Relaxed structures: Fm-3m NaCl(100) on Pnma Sr2Sn(001)

6 cells of NaCl(100) on 2 of Sr2Sn(001), with [001] along [010]; the film is strained by +0.7% and −3.6% in the plane and +0.9% along its normal. The learned potential PET-MAD placed the film on the substrate, for up to three pairs of terminations. DFT then relaxed up to 6 Å on each side of the interface, with the rest of the substrate held and the rest of the film rigid, and the same atoms of each slab alone.

The interface (42 Cl, 42 Na, 20 Sn and 40 Sr atoms), relaxed in r2SCAN+rVV10:
144
Lattice="5.3505 0 0 0 16.7763 0 0 0 57.6" pbc="T T F"
Sr 4.013 3.938 7.258
Sr 4.013 12.326 7.258
Sn 1.337 2.15 7.999
Sr 1.33 7.216 7.972
Sn 1.337 10.538 7.999
Sr 1.33 15.604 7.972
Sr 4.01 1.193 9.672
Sr 4.01 9.581 9.672
Sn 4.008 6.256 9.889
Sn 4.008 14.644 9.889
Sr 1.336 4.05 10.744
Sr 1.336 12.438 10.744
Sr 1.338 8.209 12.11
Sr 1.338 16.598 12.11
Sn 4.013 2.107 12.857
Sn 4.013 10.495 12.857
Sr 4.013 5.503 13.192
Sr 4.013 13.891 13.192
Sr 1.338 2.885 14.678
Sr 1.338 11.273 14.678
Sn 1.338 6.281 15.012
Sn 1.338 14.669 15.012
Sr 4.013 0.179 15.759
Sr 4.013 8.567 15.759
Sr 4.013 4.373 17.149
Sr 4.013 12.761 17.149
Sn 1.338 2.087 17.896
Sn 1.338 10.475 17.896
Sr 1.338 7.079 18.23
Sr 1.338 15.467 18.23
Sr 4.013 1.309 19.717
Sr 4.013 9.697 19.717
Sn 4.013 6.301 20.051
Sn 4.013 14.689 20.051
Sr 1.338 4.015 20.798
Sr 1.338 12.403 20.798
Sr 1.338 8.209 22.188
Sr 1.338 16.598 22.188
Sn 4.013 2.107 22.935
Sn 4.013 10.495 22.935
Sr 4.013 5.503 23.269
Sr 4.013 13.891 23.269
Sr 1.338 2.885 24.755
Sr 1.338 11.273 24.755
Sn 1.338 6.281 25.09
Sn 1.338 14.669 25.09
Sr 4.013 0.179 25.837
Sr 4.013 8.567 25.837
Sr 4.01 4.375 27.199
Sr 4.011 12.763 27.199
Sn 1.37 2.119 28.001
Sn 1.299 10.506 28.001
Sr 1.341 7.183 28.294
Sr 1.33 15.572 28.294
Sr 4.069 1.242 29.895
Sr 3.95 9.63 29.895
Sn 4.021 6.236 30.027
Sn 3.999 14.625 30.026
Sr 1.357 4.297 30.617
Sr 1.311 12.685 30.616
Cl 5.188 2.297 32.6
Cl 2.823 10.686 32.597
Na 2.503 7.626 32.706
Na 0.155 16.015 32.712
Na 4.843 5.36 33.356
Na 3.169 13.747 33.357
Cl 2.196 4.874 33.531
Cl 0.465 13.262 33.531
Cl 5.267 8.007 33.623
Cl 2.744 16.394 33.624
Na 2.545 2.21 33.668
Na 0.113 10.6 33.667
Cl 2.624 2.314 36.342
Cl 5.19 5.028 36.26
Na 2.518 5.141 36.332
Cl 2.633 7.901 36.332
Na 5.309 7.851 36.327
Cl 0.036 10.703 36.341
Cl 2.821 13.415 36.26
Na 0.142 13.529 36.332
Na 2.702 16.239 36.328
Cl 0.028 16.29 36.331
Na 5.298 2.253 36.409
Na 2.713 10.641 36.41
Na 2.668 2.287 39.135
Cl 5.343 2.287 39.135
Cl 2.668 5.083 39.135
Na 5.343 5.083 39.135
Na 2.668 7.88 39.135
Cl 5.343 7.88 39.135
Cl 2.668 10.675 39.135
Na 5.343 10.675 39.135
Na 2.668 13.472 39.135
Cl 5.343 13.472 39.135
Cl 2.668 16.268 39.135
Na 5.343 16.268 39.135
Cl 2.668 2.287 41.934
Na 5.343 2.287 41.934
Na 2.668 5.083 41.934
Cl 5.343 5.083 41.934
Cl 2.668 7.88 41.934
Na 5.343 7.88 41.934
Na 2.668 10.675 41.934
Cl 5.343 10.675 41.934
Cl 2.668 13.472 41.934
Na 5.343 13.472 41.934
Na 2.668 16.268 41.934
Cl 5.343 16.268 41.934
Na 2.668 2.287 44.733
Cl 5.343 2.287 44.733
Cl 2.668 5.083 44.733
Na 5.343 5.083 44.733
Na 2.668 7.88 44.733
Cl 5.343 7.88 44.733
Cl 2.668 10.675 44.733
Na 5.343 10.675 44.733
Na 2.668 13.472 44.733
Cl 5.343 13.472 44.733
Cl 2.668 16.268 44.733
Na 5.343 16.268 44.733
Cl 2.674 2.288 47.517
Cl 5.349 5.084 47.517
Cl 2.674 7.88 47.517
Cl 5.349 10.676 47.517
Cl 2.674 13.472 47.517
Cl 5.349 16.268 47.517
Na 0.003 2.295 47.55
Na 2.678 5.091 47.55
Na 0.003 7.887 47.55
Na 2.678 10.683 47.55
Na 0.003 13.479 47.55
Na 2.678 16.275 47.55
Na 2.672 2.29 50.273
Na 5.347 5.086 50.273
Na 2.672 7.882 50.273
Na 5.347 10.678 50.273
Na 2.672 13.474 50.273
Na 5.347 16.27 50.273
Cl 5.348 2.288 50.383
Cl 2.672 5.084 50.383
Cl 5.348 7.88 50.383
Cl 2.672 10.676 50.383
Cl 5.348 13.472 50.383
Cl 2.672 16.268 50.383

The strained slab of Fm-3m NaCl(100) alone (42 Cl and 42 Na atoms), relaxed in r2SCAN+rVV10:
84
Lattice="5.3505 0 0 0 16.7763 0 0 0 30.24" pbc="T T F"
Cl 5.342 2.291 6.675
Cl 2.667 5.087 6.68
Cl 5.341 7.883 6.675
Cl 2.666 10.68 6.676
Cl 5.342 13.478 6.679
Cl 2.666 16.272 6.674
Na 2.666 2.293 6.791
Na 5.343 5.092 6.788
Na 2.668 7.884 6.79
Na 5.341 10.685 6.791
Na 2.666 13.475 6.787
Na 5.341 16.276 6.788
Cl 2.663 2.29 9.535
Na 5.339 2.294 9.492
Na 2.665 5.091 9.501
Cl 5.339 5.088 9.534
Cl 2.663 7.885 9.534
Na 5.34 7.884 9.492
Na 2.664 10.679 9.497
Cl 5.339 10.678 9.535
Cl 2.664 13.473 9.535
Na 5.34 13.478 9.498
Na 2.663 16.269 9.491
Cl 5.338 16.273 9.535
Na 2.662 2.289 12.318
Cl 5.337 2.289 12.318
Cl 2.662 5.085 12.318
Na 5.337 5.085 12.318
Na 2.662 7.882 12.318
Cl 5.337 7.882 12.318
Cl 2.662 10.678 12.318
Na 5.337 10.678 12.318
Na 2.662 13.474 12.318
Cl 5.337 13.474 12.318
Cl 2.662 16.27 12.318
Na 5.337 16.27 12.318
Cl 2.662 2.289 15.117
Na 5.337 2.289 15.117
Na 2.662 5.085 15.117
Cl 5.337 5.085 15.117
Cl 2.662 7.882 15.117
Na 5.337 7.882 15.117
Na 2.662 10.678 15.117
Cl 5.337 10.678 15.117
Cl 2.662 13.474 15.117
Na 5.337 13.474 15.117
Na 2.662 16.27 15.117
Cl 5.337 16.27 15.117
Na 2.662 2.289 17.916
Cl 5.337 2.289 17.916
Cl 2.662 5.085 17.916
Na 5.337 5.085 17.916
Na 2.662 7.882 17.916
Cl 5.337 7.882 17.916
Cl 2.662 10.678 17.916
Na 5.337 10.678 17.916
Na 2.662 13.474 17.916
Cl 5.337 13.474 17.916
Cl 2.662 16.27 17.916
Na 5.337 16.27 17.916
Cl 2.668 2.29 20.7
Na 5.347 2.297 20.733
Na 2.672 5.093 20.733
Cl 5.343 5.086 20.7
Cl 2.668 7.882 20.7
Na 5.347 7.889 20.733
Na 2.672 10.685 20.733
Cl 5.343 10.678 20.7
Cl 2.668 13.474 20.7
Na 5.347 13.481 20.733
Na 2.672 16.277 20.733
Cl 5.343 16.27 20.7
Na 2.666 2.292 23.455
Na 5.341 5.088 23.455
Na 2.666 7.884 23.455
Na 5.341 10.68 23.455
Na 2.666 13.476 23.455
Na 5.341 16.273 23.455
Cl 5.342 2.29 23.566
Cl 2.667 5.086 23.566
Cl 5.342 7.882 23.566
Cl 2.667 10.678 23.566
Cl 5.342 13.474 23.566
Cl 2.667 16.27 23.566
